Relaxed crystal structures

Sr3LaO4 (P4/mmm), relaxed in r2SCAN+rVV10:
{"group": "P4/mmm", "cell": {"a": 3.629, "c": 10.266}, "sites": [["La", "1a", 0, 0, 0], ["O", "1c", 0.5, 0.5, 0], ["Sr", "2h", 0.5, 0.5, 0.2514], ["O", "2g", 0, 0, 0.2472], ["Sr", "1b", 0, 0, 0.5], ["O", "1d", 0.5, 0.5, 0.5]]}

Sr4ThO4N (I4/mmm), relaxed in r2SCAN+rVV10:
{"group": "I4/mmm", "cell": {"a": 3.625, "c": 25.765}, "sites": [["Th", "2a", 0, 0, 0], ["N", "2b", 0, 0, 0.5], ["O", "4e", 0, 0, 0.0967], ["Sr", "4e", 0, 0, 0.2003], ["O", "4e", 0, 0, 0.2991], ["Sr", "4e", 0, 0, 0.3987]]}

Sr4ThCO4 (I4/mmm), relaxed in r2SCAN+rVV10:
{"group": "I4/mmm", "cell": {"a": 3.672, "c": 25.975}, "sites": [["Th", "2a", 0, 0, 0], ["C", "2b", 0, 0, 0.5], ["O", "4e", 0, 0, 0.0986], ["Sr", "4e", 0, 0, 0.2007], ["O", "4e", 0, 0, 0.2981], ["Sr", "4e", 0, 0, 0.397]]}

Sr2NiBON (P4/nmm), relaxed in r2SCAN+rVV10:
{"group": "P4/nmm", "origin": 2, "cell": {"a": 3.668, "c": 12.81}, "sites": [["Ni", "2a", 0.75, 0.25, 0], ["B", "2c", 0.25, 0.25, 0.0841], ["N", "2c", 0.25, 0.25, 0.1925], ["Sr", "2c", 0.25, 0.25, 0.4005], ["O", "2c", 0.25, 0.25, 0.5991], ["Sr", "2c", 0.25, 0.25, 0.8001]]}

Sr2PdBON (P4/nmm), relaxed in r2SCAN+rVV10:
{"group": "P4/nmm", "origin": 2, "cell": {"a": 3.8, "c": 12.946}, "sites": [["Pd", "2a", 0.75, 0.25, 0], ["B", "2c", 0.25, 0.25, 0.0973], ["N", "2c", 0.25, 0.25, 0.2026], ["Sr", "2c", 0.25, 0.25, 0.4037], ["O", "2c", 0.25, 0.25, 0.5974], ["Sr", "2c", 0.25, 0.25, 0.794]]}

BaSr2PdBO2N (P4/nmm), relaxed in r2SCAN+rVV10:
{"group": "P4/nmm", "origin": 2, "cell": {"a": 3.827, "c": 18.472}, "sites": [["Pd", "2a", 0.75, 0.25, 0], ["B", "2c", 0.25, 0.25, 0.0673], ["N", "2c", 0.25, 0.25, 0.1412], ["Sr", "2c", 0.25, 0.25, 0.2816], ["O", "2c", 0.25, 0.25, 0.419], ["Ba", "2c", 0.25, 0.25, 0.5758], ["O", "2c", 0.25, 0.25, 0.72], ["Sr", "2c", 0.25, 0.25, 0.8565]]}

BaSr2RhBO2N (P4/nmm), relaxed in r2SCAN+rVV10:
{"group": "P4/nmm", "origin": 2, "cell": {"a": 3.772, "c": 18.637}, "sites": [["Rh", "2a", 0.75, 0.25, 0], ["B", "2c", 0.25, 0.25, 0.0677], ["N", "2c", 0.25, 0.25, 0.1417], ["Sr", "2c", 0.25, 0.25, 0.281], ["O", "2c", 0.25, 0.25, 0.4179], ["Ba", "2c", 0.25, 0.25, 0.5762], ["O", "2c", 0.25, 0.25, 0.72], ["Sr", "2c", 0.25, 0.25, 0.8561]]}

Sr3Pd2B2ON2 (I4/mmm), relaxed in r2SCAN+rVV10:
{"group": "I4/mmm", "cell": {"a": 3.828, "c": 20.768}, "sites": [["Pd", "4d", 0, 0.5, 0.25], ["Sr", "2a", 0, 0, 0], ["O", "2b", 0, 0, 0.5], ["N", "4e", 0, 0, 0.1244], ["B", "4e", 0, 0, 0.19], ["Sr", "4e", 0, 0, 0.3779]]}

Sr2PtBON (P4/nmm), relaxed in r2SCAN+rVV10:
{"group": "P4/nmm", "origin": 2, "cell": {"a": 3.8, "c": 12.958}, "sites": [["Pt", "2a", 0.75, 0.25, 0], ["B", "2c", 0.25, 0.25, 0.0958], ["N", "2c", 0.25, 0.25, 0.2025], ["Sr", "2c", 0.25, 0.25, 0.4033], ["O", "2c", 0.25, 0.25, 0.5968], ["Sr", "2c", 0.25, 0.25, 0.7918]]}

Sr3PtBO2N (P4/nmm), relaxed in r2SCAN+rVV10:
{"group": "P4/nmm", "origin": 2, "cell": {"a": 3.764, "c": 18.09}, "sites": [["Pt", "2a", 0.75, 0.25, 0], ["B", "2c", 0.25, 0.25, 0.0695], ["N", "2c", 0.25, 0.25, 0.1461], ["Sr", "2c", 0.25, 0.25, 0.2907], ["O", "2c", 0.25, 0.25, 0.43], ["Sr", "2c", 0.25, 0.25, 0.5699], ["O", "2c", 0.25, 0.25, 0.7093], ["Sr", "2c", 0.25, 0.25, 0.8495]]}

BaSr2PtBO2N (P4/nmm), relaxed in r2SCAN+rVV10:
{"group": "P4/nmm", "origin": 2, "cell": {"a": 3.848, "c": 18.346}, "sites": [["Pt", "2a", 0.75, 0.25, 0], ["B", "2c", 0.25, 0.25, 0.0666], ["N", "2c", 0.25, 0.25, 0.142], ["Sr", "2c", 0.25, 0.25, 0.295], ["O", "2c", 0.25, 0.25, 0.4303], ["Sr", "2c", 0.25, 0.25, 0.5679], ["O", "2c", 0.25, 0.25, 0.7017], ["Ba", "2c", 0.25, 0.25, 0.8484]]}

Sr2CoBON (P4/nmm), relaxed in r2SCAN+rVV10:
{"group": "P4/nmm", "origin": 2, "cell": {"a": 3.627, "c": 13.176}, "sites": [["Co", "2a", 0.75, 0.25, 0], ["B", "2c", 0.25, 0.25, 0.0956], ["N", "2c", 0.25, 0.25, 0.2002], ["Sr", "2c", 0.25, 0.25, 0.4028], ["O", "2c", 0.25, 0.25, 0.5971], ["Sr", "2c", 0.25, 0.25, 0.7941]]}

Sr4PtBO3N (P4/nmm), relaxed in r2SCAN+rVV10:
{"group": "P4/nmm", "origin": 2, "cell": {"a": 3.742, "c": 23.21}, "sites": [["Pt", "2a", 0.75, 0.25, 0], ["B", "2c", 0.25, 0.25, 0.0544], ["N", "2c", 0.25, 0.25, 0.1141], ["Sr", "2c", 0.25, 0.25, 0.2272], ["O", "2c", 0.25, 0.25, 0.3361], ["Sr", "2c", 0.25, 0.25, 0.4454], ["O", "2c", 0.25, 0.25, 0.5546], ["Sr", "2c", 0.25, 0.25, 0.6638], ["O", "2c", 0.25, 0.25, 0.7727], ["Sr", "2c", 0.25, 0.25, 0.8822]]}

Sr4PtBO3N (P4/nmm), relaxed in LDA:
{"group": "P4/nmm", "origin": 2, "cell": {"a": 3.687, "c": 22.942}, "sites": [["Pt", "2a", 0.75, 0.25, 0], ["B", "2c", 0.25, 0.25, 0.0551], ["N", "2c", 0.25, 0.25, 0.1154], ["Sr", "2c", 0.25, 0.25, 0.228], ["O", "2c", 0.25, 0.25, 0.3366], ["Sr", "2c", 0.25, 0.25, 0.4456], ["O", "2c", 0.25, 0.25, 0.5544], ["Sr", "2c", 0.25, 0.25, 0.6633], ["O", "2c", 0.25, 0.25, 0.7719], ["Sr", "2c", 0.25, 0.25, 0.8809]]}

Sr4PtBO3N (Imm2), relaxed in r2SCAN+rVV10:
{"group": "Imm2", "cell": {"a": 5.177, "b": 4.121, "c": 17.568}, "sites": [["O", "2a", 0, 0, 0], ["Sr", "2a", 0, 0, 0.2282], ["Sr", "2a", 0, 0, 0.8541], ["Sr", "2b", 0, 0.5, 0.0705], ["Sr", "2b", 0, 0.5, 0.5109], ["N", "2a", 0, 0, 0.5922], ["B", "2a", 0, 0, 0.6732], ["O", "4c", 0.2284, 0, 0.7178], ["Pt", "2a", 0, 0, 0.3854]]}

Sr4PtBO3N (P4/nmm), relaxed in r2SCAN+rVV10:
{"group": "P4/nmm", "origin": 2, "cell": {"a": 3.737, "c": 46.501}, "sites": [["Pt", "4f", 0.75, 0.25, 0.0864], ["B", "2c", 0.25, 0.25, 0.9411], ["N", "2c", 0.25, 0.25, 0.9709], ["Sr", "2c", 0.25, 0.25, 0.0274], ["B", "2c", 0.25, 0.25, 0.114], ["N", "2c", 0.25, 0.25, 0.1437], ["Sr", "2c", 0.25, 0.25, 0.2002], ["O", "2c", 0.25, 0.25, 0.2546], ["Sr", "2c", 0.25, 0.25, 0.3091], ["O", "2c", 0.25, 0.25, 0.3637], ["Sr", "2c", 0.25, 0.25, 0.4182], ["O", "2c", 0.25, 0.25, 0.4727], ["Sr", "2c", 0.25, 0.25, 0.5273], ["O", "2c", 0.25, 0.25, 0.5818], ["Sr", "2c", 0.25, 0.25, 0.6363], ["O", "2c", 0.25, 0.25, 0.6909], ["Sr", "2c", 0.25, 0.25, 0.7454], ["O", "2c", 0.25, 0.25, 0.7998], ["Sr", "2c", 0.25, 0.25, 0.8545]]}
